Relaxed structures: I-42m Zr3GeO8(101) on F-43m CdTe(110)

3 cells of Zr3GeO8(101) on 3 of CdTe(110), with [11-1] along [001]; the film is strained by +3.9% and −0.1% in the plane and −1.6% along its normal. The learned potential PET-MAD placed the film on the substrate, for up to three pairs of terminations. DFT then relaxed up to 6 Å on each side of the interface, with the rest of the substrate held and the rest of the film rigid, and the same atoms of each slab alone.

The strained slab of I-42m Zr3GeO8(101) alone (12 Ge, 96 O and 36 Zr atoms), relaxed in r2SCAN+rVV10:
144
Lattice="0 6.5269 0 -13.8457 0 0 0 0 30.72" pbc="T T F"
O -13.472 0.552 6.624
O -8.859 2.727 6.623
O -4.242 4.906 6.624
O -5.318 0.854 7.437
Zr -7.236 1.916 7.369
O -0.703 3.027 7.437
Zr -2.619 4.091 7.37
O -9.932 5.202 7.437
Zr -11.849 6.266 7.37
O -2.959 2.128 7.852
O -12.189 4.303 7.851
O -7.574 6.48 7.85
O -10.53 1.063 8.123
Zr -0.965 1.113 8.112
O -5.917 3.241 8.121
Zr -10.196 3.289 8.112
O -1.3 5.415 8.123
Zr -5.58 5.466 8.111
O -12.974 0.15 9.092
Zr -4.516 1.953 9.141
O -8.359 2.327 9.091
Zr -13.745 4.126 9.142
O -3.744 4.502 9.092
Zr -9.129 6.301 9.143
O -5.158 0.096 9.822
O -2.489 0.497 9.848
O -0.542 2.271 9.822
O -11.721 2.673 9.847
O -9.774 4.446 9.823
O -7.108 4.85 9.847
Ge -12.203 1.072 10.435
Ge -7.588 3.249 10.435
Ge -2.972 5.424 10.435
O -10.713 0.197 10.828
O -6.098 2.374 10.827
O -1.483 4.547 10.828
O -8.188 0.39 10.95
O -3.573 2.564 10.949
O -12.804 4.74 10.949
Zr -1.719 1.973 11.502
Zr -10.95 4.149 11.503
Zr -6.334 6.324 11.503
O -13.317 0.75 11.775
O -8.703 2.926 11.775
O -4.088 5.102 11.775
O -1.955 0.14 12.399
O -11.186 2.316 12.399
O -6.571 4.491 12.399
Zr -9.502 0.923 12.552
Zr -4.887 3.099 12.552
Zr -0.272 5.275 12.552
O -4.976 0.873 12.7
O -0.36 3.048 12.7
O -9.591 5.224 12.7
O -7.556 0.266 13.389
O -2.941 2.442 13.389
O -12.171 4.618 13.389
Zr -12.784 1.952 13.684
Zr -8.169 4.128 13.684
Zr -3.554 6.304 13.684
O -13.683 0.168 14.166
O -10.951 0.501 14.207
O -9.068 2.344 14.166
O -6.335 2.676 14.207
O -4.453 4.519 14.166
O -1.72 4.852 14.207
Ge -6.76 1.036 14.777
Ge -2.145 3.212 14.777
Ge -11.375 5.387 14.777
O -5.261 0.258 15.325
O -0.645 2.434 15.325
O -9.876 4.609 15.325
O -2.699 0.506 15.389
O -11.929 2.682 15.389
O -7.314 4.857 15.389
Zr -10.036 2.111 15.962
Zr -5.421 4.286 15.962
Zr -0.806 6.462 15.962
O -7.884 0.879 16.15
O -3.268 3.055 16.15
O -12.499 5.231 16.15
O -10.324 0.285 16.843
O -5.709 2.461 16.843
O -1.094 4.636 16.843
Zr -4.025 1.068 16.995
Zr -13.256 3.244 16.995
Zr -8.64 5.419 16.995
O -13.344 1.018 17.144
O -8.729 3.193 17.144
O -4.114 5.369 17.144
O -2.079 0.411 17.833
O -11.309 2.587 17.833
O -6.694 4.762 17.833
Zr -7.307 2.097 18.128
Zr -2.692 4.273 18.128
Zr -11.923 6.448 18.128
O -8.206 0.313 18.61
O -3.591 2.488 18.61
O -12.821 4.664 18.61
O -5.474 0.645 18.651
O -0.859 2.821 18.651
O -10.089 4.997 18.651
Ge -1.228 1.159 19.204
Ge -10.458 3.334 19.204
Ge -5.843 5.51 19.204
O -13.568 0.412 19.717
O -8.952 2.588 19.717
O -4.337 4.764 19.717
O -11.036 0.619 19.884
O -6.421 2.795 19.884
O -1.806 4.97 19.884
Zr -4.579 2.112 20.341
Zr -13.81 4.288 20.341
Zr -9.194 6.463 20.341
O -2.362 1.03 20.579
O -11.593 3.206 20.579
O -6.978 5.382 20.579
O -4.821 0.335 21.242
O -0.206 2.511 21.242
O -9.436 4.686 21.242
Zr -12.33 1.26 21.487
Zr -7.715 3.435 21.487
Zr -3.1 5.611 21.487
O -7.935 1.092 21.618
O -3.32 3.268 21.618
O -12.55 5.444 21.618
O -10.355 0.302 22.462
O -5.74 2.478 22.462
O -1.124 4.654 22.462
Zr -1.783 1.983 22.616
Zr -11.014 4.159 22.616
Zr -6.398 6.334 22.616
O -2.65 0.328 22.973
O -0.017 0.747 23.04
O -11.881 2.504 22.973
O -9.247 2.923 23.04
O -7.266 4.679 22.973
O -4.632 5.099 23.04
Ge -9.016 1.192 23.162
Ge -4.4 3.368 23.162
Ge -13.631 5.544 23.162
O -7.713 0.593 24.115
O -3.097 2.769 24.115
O -12.328 4.944 24.115

The interface (30 Cd, 12 Ge, 96 O, 30 Te and 36 Zr atoms), relaxed in r2SCAN+rVV10:
204
Lattice="0 6.5269 0 -13.8457 0 0 0 0 53.76" pbc="T T F"
Te -9.233 5.041 6.8
Te -4.618 5.041 6.8
Te -0.002 5.041 6.8
Cd -11.542 3.733 7.606
Cd -6.927 3.733 7.606
Cd -2.311 3.733 7.606
Cd -9.231 6.459 9.22
Cd -4.616 6.459 9.22
Cd -0.001 6.459 9.22
Te -11.541 1.579 9.348
Te -6.926 1.579 9.348
Te -2.31 1.579 9.348
Cd -11.538 3.264 11.611
Cd -6.923 3.264 11.611
Cd -2.308 3.264 11.611
Te -9.23 4.895 11.611
Te -4.615 4.895 11.611
Te 0 4.895 11.611
Cd -9.23 0 13.918
Cd -4.615 0 13.918
Cd 0 0 13.918
Te -11.538 1.632 13.918
Te -6.923 1.632 13.918
Te -2.308 1.632 13.918
Cd -11.538 3.264 16.226
Cd -6.923 3.264 16.226
Cd -2.308 3.264 16.226
Te -9.23 4.895 16.226
Te -4.615 4.895 16.226
Te 0 4.895 16.226
Cd -9.23 0 18.533
Cd -4.615 0 18.533
Cd 0 0 18.533
Te -11.538 1.632 18.533
Te -6.923 1.632 18.533
Te -2.308 1.632 18.533
Cd -11.538 3.264 20.841
Cd -6.923 3.264 20.841
Cd -2.308 3.264 20.841
Te -9.23 4.895 20.841
Te -4.615 4.895 20.841
Te 0 4.895 20.841
Cd -9.23 0 23.149
Cd -4.615 0 23.149
Cd 0 0 23.149
Te -11.538 1.632 23.149
Te -6.923 1.632 23.149
Te -2.308 1.632 23.149
Cd -11.658 3.544 25.154
Cd -7.034 3.457 25.276
Te -4.509 4.649 25.276
Cd -2.011 3.157 25.545
Te -9.273 5.112 25.584
Te -0.002 5.096 25.585
Te -2.176 0.89 27.393
Te -6.679 1.752 27.528
Cd -4.845 6.191 27.486
Cd -9.267 0.62 27.578
Te -11.352 2.532 27.805
Cd -13.617 1.209 28.768
O -0.142 3.401 29.728
O -4.718 5.793 29.673
O -9.189 1.065 29.827
O -12.166 6.336 29.951
O -7.547 4.308 30.104
Zr -12.197 4.318 30.221
Zr -2.958 0.251 30.284
Zr -7.515 2.311 30.305
O -2.997 2.225 30.391
O -0.885 0.708 30.888
O -5.616 2.97 31.024
O -10.292 5.063 31.008
Zr -10.697 0.805 31.067
Zr -6.111 5.268 31.083
Zr -1.494 3.234 31.192
O -6.963 0.645 31.535
O -11.662 2.735 31.495
O -2.433 5.064 31.486
O -4.174 0.482 31.938
O -8.847 2.626 31.867
O -13.459 4.758 31.855
Ge -0.078 6.442 32.248
Ge -4.66 2.168 32.271
Ge -9.318 4.294 32.26
O -12.39 0.589 32.806
O -7.799 5.005 32.834
O -9.806 0.357 32.864
O -0.583 2.529 32.882
O -5.216 4.768 32.877
O -3.204 2.92 32.957
Zr -7.89 0.932 33.425
Zr -12.509 3.099 33.431
Zr -3.31 5.309 33.442
O -1.215 0.004 33.605
O -5.808 2.188 33.643
O -10.439 4.332 33.643
O -3.562 0.582 34.423
O -8.192 2.751 34.389
O -12.808 4.919 34.382
Zr -1.913 2.005 34.496
Zr -6.528 4.163 34.473
Zr -11.139 6.333 34.473
O -11.22 2.032 34.624
O -1.971 4.243 34.64
O -6.604 6.4 34.636
O -9.174 0.475 35.318
O -13.789 2.65 35.318
O -4.558 4.826 35.318
Zr -5.171 0.964 35.612
Zr -9.787 3.14 35.612
Zr -0.556 5.316 35.612
O -12.569 0.24 36.135
O -1.455 0.573 36.094
O -3.338 2.416 36.135
O -6.07 2.749 36.094
O -7.953 4.592 36.135
O -10.686 4.924 36.094
Ge -12.993 1.881 36.705
Ge -3.762 4.056 36.705
Ge -8.378 6.232 36.705
O -4.316 0.235 37.317
O -6.878 0.483 37.254
O -8.932 2.411 37.317
O -11.494 2.659 37.254
O -13.547 4.586 37.317
O -2.263 4.834 37.254
Zr -2.423 0.806 37.891
Zr -7.039 2.982 37.891
Zr -11.654 5.157 37.891
O -0.271 2.037 38.079
O -4.886 4.213 38.079
O -9.501 6.389 38.079
O -11.942 0.456 38.771
O -2.712 2.632 38.771
O -7.327 4.807 38.771
Zr -10.258 1.849 38.924
Zr -1.028 4.024 38.924
Zr -5.643 6.2 38.924
O -5.732 1.899 39.072
O -10.347 4.075 39.072
O -1.116 6.25 39.072
O -3.697 0.33 39.762
O -8.312 2.506 39.762
O -12.927 4.681 39.762
Zr -13.54 0.82 40.056
Zr -4.31 2.995 40.056
Zr -8.925 5.171 40.056
O -9.824 0.428 40.538
O -0.594 2.604 40.538
O -5.209 4.78 40.538
O -7.092 0.096 40.579
O -11.707 2.271 40.579
O -2.476 4.447 40.579
Ge -7.516 1.736 41.149
Ge -12.131 3.911 41.149
Ge -2.901 6.087 41.149
O -1.402 0.338 41.697
O -6.017 2.514 41.697
O -10.632 4.689 41.697
O -12.685 0.09 41.761
O -3.455 2.266 41.761
O -8.07 4.442 41.761
Zr -10.737 0.715 42.328
Zr -1.507 2.89 42.328
Zr -6.122 5.066 42.328
O -8.791 1.934 42.36
O -13.406 4.109 42.36
O -4.176 6.285 42.36
O -6.506 0.367 43.312
Zr -4.76 1.712 43.31
O -11.121 2.542 43.312
Zr -9.376 3.888 43.31
O -1.891 4.718 43.312
Zr -0.145 6.064 43.31
O -0.299 1.726 43.517
O -4.915 3.902 43.517
O -9.53 6.077 43.517
O -12.097 0.243 44.364
O -2.866 2.419 44.364
O -7.481 4.595 44.364
O -4.19 0.148 44.746
Zr -8.055 0.39 44.665
O -8.805 2.324 44.746
Zr -12.671 2.566 44.665
O -13.42 4.499 44.746
Zr -3.44 4.741 44.665
O -1.223 0.029 45.314
O -5.838 2.204 45.314
O -10.454 4.38 45.314
Ge -2.062 1.593 45.772
Ge -6.677 3.769 45.772
Ge -11.293 5.944 45.772
O -9.903 0.464 46.203
O -0.672 2.639 46.203
O -5.287 4.815 46.203
O -7.15 0.184 46.41
Zr -5.168 0.422 46.398
O -11.765 2.36 46.41
Zr -9.783 2.598 46.398
O -2.535 4.536 46.41
Zr -0.553 4.774 46.398
O -3.312 1.262 46.974
O -7.927 3.437 46.974
O -12.542 5.613 46.974

The strained slab of I-42m Zr3GeO8(101) alone (12 Ge, 96 O and 36 Zr atoms), relaxed in r2SCAN+rVV10:
144
Lattice="0 6.5269 0 -13.8457 0 0 0 0 30.72" pbc="T T F"
O -9.34 1.409 6.73
O -0.109 3.584 6.729
O -4.725 5.761 6.73
O -2.911 2.08 7.053
O -7.527 4.255 7.052
O -12.142 6.431 7.053
Zr -3.041 0.123 7.371
Zr -7.656 2.298 7.371
Zr -12.271 4.473 7.371
O -0.989 0.755 8.003
O -5.605 2.93 8.004
O -10.22 5.106 8.004
Zr -10.714 0.868 8.063
Zr -1.483 3.045 8.063
Zr -6.099 5.22 8.063
O -7.023 0.615 8.509
O -11.637 2.791 8.51
O -2.407 4.966 8.509
O -4.154 0.498 8.977
O -8.77 2.673 8.977
O -13.385 4.849 8.977
Ge -0.085 0.004 9.301
Ge -4.699 2.18 9.302
Ge -9.314 4.355 9.302
O -9.805 0.379 9.886
O -12.402 0.674 9.881
O -0.574 2.555 9.886
O -3.171 2.851 9.881
O -5.19 4.731 9.886
O -7.786 5.026 9.881
Zr -7.89 0.915 10.461
Zr -12.506 3.091 10.461
Zr -3.275 5.266 10.461
O -5.82 2.171 10.671
O -10.435 4.347 10.671
O -1.205 6.522 10.671
O -3.557 0.564 11.446
O -8.172 2.739 11.446
O -12.788 4.915 11.445
Zr -1.903 1.989 11.508
Zr -6.518 4.165 11.508
Zr -11.133 6.34 11.508
O -11.203 2.037 11.666
O -1.972 4.213 11.666
O -6.588 6.389 11.666
O -9.161 0.466 12.349
O -13.776 2.642 12.349
O -4.545 4.817 12.349
Zr -5.159 0.956 12.643
Zr -9.774 3.131 12.643
Zr -0.543 5.307 12.643
O -1.442 0.565 13.125
O -6.058 2.74 13.125
O -10.673 4.916 13.125
O -12.556 0.232 13.166
O -3.325 2.408 13.166
O -7.94 4.583 13.166
Ge -12.98 1.872 13.736
Ge -3.749 4.048 13.736
Ge -8.365 6.223 13.736
O -4.303 0.227 14.348
O -6.866 0.474 14.285
O -8.919 2.402 14.348
O -11.481 2.65 14.285
O -13.534 4.578 14.348
O -2.25 4.826 14.285
Zr -2.41 0.798 14.922
Zr -7.026 2.973 14.922
Zr -11.641 5.149 14.922
O -0.258 2.029 15.11
O -4.873 4.204 15.11
O -9.489 6.38 15.11
O -11.929 0.448 15.802
O -2.699 2.623 15.802
O -7.314 4.799 15.802
Zr -10.245 1.84 15.955
Zr -1.015 4.016 15.955
Zr -5.63 6.191 15.955
O -5.719 1.891 16.103
O -10.334 4.066 16.103
O -1.103 6.242 16.103
O -3.684 0.321 16.793
O -8.299 2.497 16.793
O -12.914 4.673 16.793
Zr -13.527 0.811 17.087
Zr -4.297 2.987 17.087
Zr -8.912 5.162 17.087
O -7.079 0.087 17.61
O -9.811 0.42 17.569
O -11.694 2.263 17.61
O -0.581 2.595 17.569
O -2.463 4.439 17.61
O -5.196 4.771 17.569
Ge -7.503 1.727 18.18
Ge -12.118 3.903 18.18
Ge -2.888 6.079 18.18
O -1.389 0.33 18.728
O -6.004 2.505 18.728
O -10.619 4.681 18.728
O -12.672 0.082 18.792
O -3.442 2.258 18.792
O -8.057 4.433 18.792
Zr -10.724 0.706 19.359
O -8.778 1.925 19.391
Zr -1.494 2.882 19.359
O -13.393 4.101 19.391
Zr -6.109 5.058 19.359
O -4.163 6.276 19.391
O -6.493 0.358 20.343
Zr -4.747 1.704 20.341
O -11.109 2.534 20.343
Zr -9.363 3.879 20.341
O -1.878 4.71 20.343
Zr -0.132 6.055 20.341
O -0.287 1.718 20.548
O -4.902 3.893 20.548
O -9.517 6.069 20.548
O -12.084 0.235 21.395
O -2.853 2.41 21.395
O -7.468 4.586 21.395
Zr -8.043 0.382 21.696
Zr -12.658 2.557 21.696
Zr -3.427 4.733 21.696
O -4.177 0.14 21.777
O -8.792 2.315 21.777
O -13.407 4.491 21.777
O -1.21 0.02 22.345
O -5.826 2.196 22.345
O -10.441 4.372 22.345
Ge -2.049 1.585 22.803
Ge -6.664 3.76 22.803
Ge -11.28 5.936 22.803
O -9.89 0.455 23.234
O -0.659 2.631 23.234
O -5.274 4.806 23.234
O -7.137 0.176 23.441
Zr -5.155 0.414 23.429
O -11.752 2.352 23.441
Zr -9.77 2.589 23.429
O -2.522 4.527 23.441
Zr -0.54 4.765 23.429
O -3.299 1.253 24.005
O -7.914 3.429 24.005
O -12.529 5.604 24.005

The interface (30 Cd, 12 Ge, 96 O, 30 Te and 36 Zr atoms), relaxed in r2SCAN+rVV10:
204
Lattice="0 6.5269 0 -13.8457 0 0 0 0 53.76" pbc="T T F"
Te -9.233 5.041 6.758
Te -4.618 5.041 6.758
Te -0.002 5.041 6.758
Cd -11.542 3.733 7.564
Cd -6.927 3.733 7.564
Cd -2.311 3.733 7.564
Cd -9.231 6.459 9.178
Cd -4.616 6.459 9.178
Cd -0.001 6.459 9.178
Te -11.541 1.579 9.306
Te -6.926 1.579 9.306
Te -2.31 1.579 9.306
Cd -11.538 3.264 11.568
Cd -6.923 3.264 11.568
Cd -2.308 3.264 11.568
Te -9.23 4.895 11.568
Te -4.615 4.895 11.568
Te 0 4.895 11.568
Cd -9.23 0 13.876
Cd -4.615 0 13.876
Cd 0 0 13.876
Te -11.538 1.632 13.876
Te -6.923 1.632 13.876
Te -2.308 1.632 13.876
Cd -11.538 3.264 16.184
Cd -6.923 3.264 16.184
Cd -2.308 3.264 16.184
Te -9.23 4.895 16.184
Te -4.615 4.895 16.184
Te 0 4.895 16.184
Cd -9.23 0 18.491
Cd -4.615 0 18.491
Cd 0 0 18.491
Te -11.538 1.632 18.491
Te -6.923 1.632 18.491
Te -2.308 1.632 18.491
Cd -11.538 3.264 20.799
Cd -6.923 3.264 20.799
Cd -2.308 3.264 20.799
Te -9.23 4.895 20.799
Te -4.615 4.895 20.799
Te 0 4.895 20.799
Cd -9.23 0 23.107
Cd -4.615 0 23.107
Cd 0 0 23.107
Te -11.538 1.632 23.107
Te -6.923 1.632 23.107
Te -2.308 1.632 23.107
Cd -2.416 3.605 25.113
Te -9.167 4.631 25.21
Cd -6.803 3.084 25.479
Cd -11.58 3.24 25.456
Te -13.842 4.97 25.491
Te -4.726 5.101 25.59
Te -11.351 1.185 27.4
Te -2.284 2.188 27.544
Cd -0.177 0.33 27.628
Cd -4.604 0.716 27.647
Cd -9.058 5.971 27.598
Te -7.206 1.586 27.77
O -9.736 5.321 29.651
O -0.584 0.789 29.759
O -5.266 3.359 29.769
O -4.553 0.442 30.148
Zr -1.405 3.171 30.249
Zr -5.926 5.337 30.244
Zr -10.608 1.107 30.258
O -11.747 2.645 30.517
O -2.481 4.806 30.496
O -7.118 0.379 30.551
O -9.11 2.47 30.564
O -13.71 4.548 30.563
Ge -4.726 2.089 30.854
Ge -9.266 4.207 30.934
Ge -0.021 6.262 31.02
O -3.036 2.44 31.446
O -12.197 0.208 31.493
O -7.562 4.539 31.462
O -9.682 0.246 31.85
O -0.499 2.37 31.848
O -5.077 4.856 31.908
Zr -7.832 0.948 32.271
Zr -12.475 3.104 32.276
Zr -3.119 5.244 32.32
O -5.729 2.155 32.353
O -10.352 4.3 32.379
O -1.115 6.395 32.456
O -3.551 0.529 33.161
O -8.153 2.731 33.228
O -12.773 4.881 33.217
Zr -1.858 1.834 33.347
Zr -6.476 4.064 33.339
Zr -11.055 6.205 33.33
O -11.207 1.936 33.424
O -1.944 4.057 33.462
O -6.614 6.31 33.475
O -9.159 0.431 34.25
O -13.763 2.583 34.234
O -4.503 4.757 34.224
Zr -5.128 0.816 34.443
Zr -9.75 2.977 34.443
Zr -0.496 5.163 34.467
O -1.397 0.434 34.938
O -5.997 2.616 34.926
O -10.613 4.784 34.937
O -12.493 0.138 35.016
O -3.257 2.309 35.015
O -7.858 4.496 35.019
Ge -12.912 1.781 35.553
Ge -3.682 3.956 35.553
Ge -8.297 6.132 35.553
O -6.798 0.383 36.102
O -11.413 2.558 36.102
O -2.183 4.734 36.102
O -4.236 0.135 36.165
O -8.851 2.311 36.165
O -13.466 4.486 36.165
Zr -2.343 0.706 36.739
Zr -6.958 2.882 36.739
Zr -11.573 5.057 36.739
O -0.19 1.937 36.927
O -4.806 4.113 36.927
O -9.421 6.288 36.927
O -11.862 0.356 37.619
O -2.631 2.532 37.619
O -7.246 4.707 37.619
Zr -10.178 1.748 37.772
Zr -0.947 3.924 37.772
Zr -5.563 6.1 37.772
O -5.651 1.799 37.92
O -10.267 3.975 37.92
O -1.036 6.15 37.92
O -3.616 0.23 38.61
O -8.232 2.405 38.61
O -12.847 4.581 38.61
Zr -13.46 0.72 38.904
Zr -4.229 2.895 38.904
Zr -8.845 5.071 38.904
O -9.743 0.328 39.386
O -11.626 2.171 39.428
O -0.513 2.504 39.386
O -2.396 4.347 39.428
O -5.128 4.68 39.386
O -7.011 6.523 39.428
Ge -7.435 1.636 39.997
Ge -12.051 3.811 39.997
Ge -2.82 5.987 39.997
O -1.321 0.238 40.546
O -5.936 2.414 40.546
O -10.552 4.589 40.546
O -3.374 2.166 40.609
O -7.99 4.342 40.609
O -12.605 6.517 40.609
Zr -10.712 0.561 41.183
Zr -1.481 2.737 41.183
Zr -6.097 4.913 41.183
O -8.559 1.792 41.371
O -13.175 3.968 41.371
O -3.944 6.144 41.371
O -6.369 0.217 42.08
O -10.985 2.392 42.08
O -1.754 4.568 42.08
Zr -4.713 1.617 42.19
Zr -9.328 3.793 42.19
Zr -0.098 5.968 42.19
O -0.145 1.663 42.288
O -4.761 3.839 42.288
O -9.376 6.014 42.288
O -12.02 0.163 43.055
O -2.79 2.339 43.055
O -7.405 4.514 43.055
Zr -7.956 0.57 43.348
Zr -12.571 2.746 43.348
Zr -3.341 4.921 43.348
O -6.171 2.026 43.844
O -10.786 4.202 43.844
O -1.556 6.377 43.844
O -4.226 0.186 43.886
O -8.841 2.361 43.886
O -13.456 4.537 43.886
Ge -2.101 1.439 44.398
Ge -6.716 3.614 44.398
Ge -11.331 5.79 44.398
O -0.478 2.12 44.76
O -5.093 4.295 44.76
O -9.708 6.471 44.76
O -7.089 0.019 45.259
O -11.704 2.194 45.259
O -2.474 4.37 45.259
Zr -5.089 0.571 45.761
O -3.18 1.738 45.751
Zr -9.704 2.747 45.761
O -7.795 3.914 45.751
Zr -0.473 4.922 45.761
O -12.411 6.089 45.751
Zr -13.349 1.575 46.394
Zr -4.119 3.751 46.394
Zr -8.734 5.926 46.394
O -0.792 0.114 46.767
O -5.408 2.29 46.767
O -10.023 4.465 46.767
O -9.218 1.264 47.011
O -13.833 3.44 47.011
O -4.603 5.615 47.011

The strained slab of I-42m Zr3GeO8(101) alone (12 Ge, 96 O and 36 Zr atoms), relaxed in r2SCAN+rVV10:
144
Lattice="0 6.5269 0 -13.8457 0 0 0 0 30.72" pbc="T T F"
O -0.684 1.119 6.745
O -5.299 3.295 6.746
O -9.914 5.47 6.746
Zr -10.522 0.959 7.249
Zr -1.291 3.135 7.249
Zr -5.907 5.31 7.249
O -4.547 0.351 7.32
O -9.161 2.527 7.32
O -13.777 4.703 7.32
O -7.149 0.386 7.439
O -11.764 2.561 7.439
O -2.534 4.737 7.439
Ge -4.71 2.048 7.843
Ge -9.325 4.223 7.843
Ge -0.095 6.399 7.843
O -12.242 0.225 8.417
O -3.011 2.401 8.417
O -7.627 4.576 8.417
O -9.713 0.403 8.911
O -0.483 2.579 8.911
O -5.098 4.754 8.911
Zr -7.745 0.911 9.222
Zr -12.361 3.087 9.222
Zr -3.13 5.263 9.222
O -5.763 2.12 9.327
O -10.378 4.296 9.327
O -1.147 6.471 9.327
O -3.565 0.52 10.159
O -8.18 2.696 10.159
O -12.796 4.872 10.159
Zr -1.873 1.839 10.33
Zr -6.489 4.014 10.33
Zr -11.104 6.19 10.33
O -11.231 1.919 10.445
O -2 4.095 10.445
O -6.616 6.27 10.445
O -9.175 0.397 11.248
O -13.79 2.573 11.248
O -4.56 4.748 11.248
Zr -5.119 0.765 11.434
Zr -9.734 2.94 11.434
Zr -0.504 5.116 11.434
O -1.406 0.394 11.906
O -6.021 2.57 11.906
O -10.636 4.745 11.906
O -12.492 0.109 12.001
O -3.262 2.284 12.001
O -7.877 4.46 12.001
Ge -12.92 1.752 12.54
Ge -3.69 3.927 12.54
Ge -8.305 6.103 12.54
O -6.806 0.354 13.088
O -11.421 2.53 13.088
O -2.191 4.705 13.088
O -4.244 0.106 13.152
O -8.859 2.282 13.152
O -13.474 4.457 13.152
Zr -2.351 0.677 13.726
Zr -6.966 2.853 13.726
Zr -11.581 5.029 13.726
O -0.198 1.908 13.914
O -4.813 4.084 13.914
O -9.429 6.26 13.914
O -11.869 0.327 14.606
O -2.639 2.503 14.606
O -7.254 4.678 14.606
Zr -10.186 1.72 14.759
Zr -0.955 3.895 14.759
Zr -5.57 6.071 14.759
O -5.659 1.77 14.907
O -10.274 3.946 14.907
O -1.044 6.122 14.907
O -3.624 0.201 15.597
O -8.239 2.377 15.597
O -12.854 4.552 15.597
Zr -13.468 0.691 15.891
Zr -4.237 2.866 15.891
Zr -8.852 5.042 15.891
O -9.751 0.299 16.373
O -11.634 2.142 16.414
O -0.521 2.475 16.373
O -2.404 4.318 16.414
O -5.136 4.651 16.373
O -7.019 6.494 16.414
Ge -7.443 1.607 16.984
Ge -12.058 3.783 16.984
Ge -2.828 5.958 16.984
O -1.329 0.209 17.532
O -5.944 2.385 17.532
O -10.559 4.561 17.532
O -3.382 2.137 17.596
O -7.997 4.313 17.596
O -12.613 6.488 17.596
Zr -10.72 0.532 18.169
Zr -1.489 2.708 18.169
Zr -6.104 4.884 18.169
O -8.567 1.764 18.358
O -13.182 3.939 18.358
O -3.952 6.115 18.358
O -6.377 0.188 19.066
O -10.992 2.364 19.066
O -1.762 4.539 19.066
Zr -4.721 1.588 19.176
Zr -9.336 3.764 19.176
Zr -0.105 5.939 19.176
O -0.153 1.634 19.274
O -4.768 3.81 19.274
O -9.384 5.985 19.274
O -12.028 0.134 20.042
O -2.798 2.31 20.042
O -7.413 4.485 20.042
Zr -7.964 0.541 20.335
Zr -12.579 2.717 20.335
Zr -3.349 4.893 20.335
O -6.178 1.997 20.831
O -10.794 4.173 20.831
O -1.563 6.348 20.831
O -4.233 0.157 20.872
O -8.848 2.333 20.872
O -13.464 4.508 20.872
Ge -2.108 1.41 21.384
Ge -6.724 3.585 21.384
Ge -11.339 5.761 21.384
O -0.485 2.091 21.747
O -5.101 4.266 21.747
O -9.716 6.442 21.747
O -11.712 2.165 22.246
O -2.481 4.341 22.246
O -7.096 6.517 22.246
Zr -5.096 0.542 22.747
O -3.188 1.709 22.738
Zr -9.711 2.718 22.747
O -7.803 3.885 22.738
Zr -0.481 4.893 22.747
O -12.418 6.061 22.738
Zr -13.357 1.546 23.381
Zr -4.126 3.722 23.381
Zr -8.742 5.897 23.381
O -0.8 0.085 23.753
O -5.415 2.261 23.753
O -10.03 4.437 23.753
O -9.226 1.235 23.998
O -13.841 3.411 23.998
O -4.611 5.586 23.998
